Relaxed structures: Fm-3m Ir(111) on I4/mmm Pa(110)

4 cells of Ir(111) on 3 of Pa(110), with [1-10] along [1-13]; the film is strained by +2.1% and +1.6% in the plane and −0.8% along its normal. The learned potential PET-MAD placed the film on the substrate, for up to three pairs of terminations. DFT then relaxed up to 6 Å on each side of the interface, with the rest of the substrate held and the rest of the film rigid, and the same atoms of each slab alone.

The interface (Ir24Pa15), relaxed in r2SCAN+rVV10:
39
Lattice="4.7705 2.7655 0 -4.7705 2.7655 0 0 0 38.4" pbc="T T F"
Pa -1.589 2.764 7.029
Pa 1.591 2.764 7.029
Pa 0.001 5.53 7.029
Pa -3.179 2.76 9.792
Pa 0.001 2.76 9.792
Pa 3.181 2.76 9.792
Pa 0 0 12.554
Pa -1.59 2.765 12.554
Pa 1.59 2.765 12.554
Pa -3.175 2.599 15.323
Pa 0.019 2.598 15.312
Pa 3.198 2.598 15.342
Pa 1.653 2.569 18.038
Pa -0.014 5.326 18.035
Pa -1.577 2.604 18.052
Ir -1.551 1.551 20.431
Ir -3.865 3.04 20.41
Ir 0.749 3.036 20.415
Ir -1.553 4.404 20.452
Ir 0.057 1.618 22.698
Ir -2.3 3.002 22.703
Ir 2.409 2.997 22.708
Ir 0.051 4.418 22.701
Ir 1.647 1.617 24.871
Ir -0.733 3.011 24.87
Ir 4.025 3.011 24.87
Ir 1.644 4.393 24.874
Ir -1.522 1.626 27.07
Ir -3.907 3.009 27.07
Ir 0.863 3.009 27.07
Ir -1.522 4.391 27.07
Ir 0.072 1.625 29.255
Ir -2.314 3.008 29.255
Ir 2.457 3.008 29.255
Ir 0.072 4.391 29.255
Ir 1.661 1.623 31.39
Ir -0.724 3.006 31.39
Ir 4.047 3.006 31.39
Ir 1.661 4.388 31.39

The strained slab of Fm-3m Ir(111) alone (Ir24), relaxed in r2SCAN+rVV10:
24
Lattice="4.7705 2.7655 0 -4.7705 2.7655 0 0 0 24" pbc="T T F"
Ir -1.479 1.841 6.582
Ir -3.864 3.224 6.582
Ir 0.907 3.224 6.582
Ir -1.479 4.607 6.582
Ir 0.137 1.842 8.723
Ir -2.249 3.224 8.723
Ir 2.522 3.224 8.723
Ir 0.137 4.607 8.723
Ir -0.653 0.459 10.906
Ir -3.039 1.842 10.906
Ir 1.732 1.842 10.906
Ir -0.653 3.224 10.906
Ir -1.453 1.843 13.112
Ir -3.838 3.225 13.112
Ir 0.933 3.225 13.112
Ir -1.453 4.608 13.112
Ir 0.141 1.842 15.297
Ir -2.244 3.225 15.297
Ir 2.526 3.225 15.297
Ir 0.141 4.608 15.297
Ir -0.654 0.457 17.432
Ir -3.039 1.84 17.432
Ir 1.731 1.84 17.432
Ir -0.654 3.223 17.432
